Relaxed crystal structures

CaBi2 (Cmmm), relaxed in r2SCAN+rVV10:
{"group": "Cmmm", "cell": {"a": 4.46, "b": 17.181, "c": 4.811}, "sites": [["Ca", "4i", 0, 0.3527, 0], ["Bi", "2a", 0, 0, 0], ["Bi", "2c", 0.5, 0, 0.5], ["Bi", "4j", 0, 0.1858, 0.5]]}

MgBi2 (Cmcm), relaxed in r2SCAN+rVV10:
{"group": "Cmcm", "cell": {"a": 4.233, "b": 16.456, "c": 4.976}, "sites": [["Mg", "4c", 0, 0.0674, 0.25], ["Bi", "4c", 0, 0.4222, 0.25], ["Bi", "4c", 0, 0.7022, 0.25]]}

NaBi2 (Cmcm), no spin, relaxed in r2SCAN+rVV10:
{"group": "Cmcm", "cell": {"a": 4.903, "b": 16.116, "c": 4.452}, "sites": [["Na", "4c", 0, 0.0885, 0.25], ["Bi", "4c", 0, 0.4295, 0.25], ["Bi", "4c", 0, 0.7398, 0.25]]}

MgBi2 (Pnnm), relaxed in r2SCAN+rVV10:
{"group": "Pnnm", "cell": {"a": 6.627, "b": 7.958, "c": 3.359}, "sites": [["Mg", "2a", 0, 0, 0], ["Bi", "4g", 0.1542, 0.3614, 0]]}

MgBi2 (R-3m), relaxed in r2SCAN+rVV10:
{"group": "R-3m", "cell": {"a": 4.651, "c": 44.383}, "sites": [["Mg", "3a", 0, 0, 0], ["Mg", "6c", 0, 0, 0.1883], ["Bi", "6c", 0, 0, 0.2972], ["Bi", "6c", 0, 0, 0.4084], ["Bi", "6c", 0, 0, 0.1204]]}

CaMg2Bi6 (R-3m), no spin, relaxed in r2SCAN+rVV10:
{"group": "R-3m", "cell": {"a": 4.687, "c": 45.491}, "sites": [["Ca", "3a", 0, 0, 0], ["Mg", "6c", 0, 0, 0.1881], ["Bi", "6c", 0, 0, 0.292], ["Bi", "6c", 0, 0, 0.4108], ["Bi", "6c", 0, 0, 0.122]]}

BaBi2 (Cmcm), relaxed in PBEsol:
{"group": "Cmcm", "cell": {"a": 5.088, "b": 18.145, "c": 4.586}, "sites": [["Ba", "4c", 0, 0.1021, 0.25], ["Bi", "4c", 0, 0.4418, 0.25], ["Bi", "4c", 0, 0.7428, 0.25]]}

MgBi2 (R-3m), relaxed in r2SCAN+rVV10:
{"group": "R-3m", "cell": {"a": 4.586, "c": 60.358}, "sites": [["Mg", "6c", 0, 0, 0.0605], ["Mg", "6c", 0, 0, 0.3178], ["Bi", "6c", 0, 0, 0.3677], ["Bi", "6c", 0, 0, 0.2431], ["Bi", "6c", 0, 0, 0.4519], ["Bi", "6c", 0, 0, 0.1527]]}

MgBi2 (R-3m), no spin, relaxed in r2SCAN+rVV10:
{"group": "R-3m", "cell": {"a": 4.645, "c": 30.628}, "sites": [["Mg", "6c", 0, 0, 0.3031], ["Bi", "6c", 0, 0, 0.4011], ["Bi", "6c", 0, 0, 0.1398]]}

MgBi2 (R3m), no spin, relaxed in r2SCAN+rVV10:
{"group": "R3m", "cell": {"a": 4.625, "c": 44.915}, "sites": [["Mg", "3a", 0, 0, 0], ["Mg", "3a", 0, 0, 0.232], ["Mg", "3a", 0, 0, 0.6075], ["Bi", "3a", 0, 0, 0.7071], ["Bi", "3a", 0, 0, 0.4112], ["Bi", "3a", 0, 0, 0.1242], ["Bi", "3a", 0, 0, 0.8273], ["Bi", "3a", 0, 0, 0.5423], ["Bi", "3a", 0, 0, 0.3009]]}

CaBi2 (I41/amd), relaxed in r2SCAN+rVV10:
{"group": "I4_1/amd", "origin": 2, "cell": {"a": 4.624, "c": 34.367}, "sites": [["Ca", "8e", 0, 0.25, 0.2999], ["Bi", "8e", 0, 0.25, 0.1209], ["Bi", "8e", 0, 0.25, 0.7818]]}
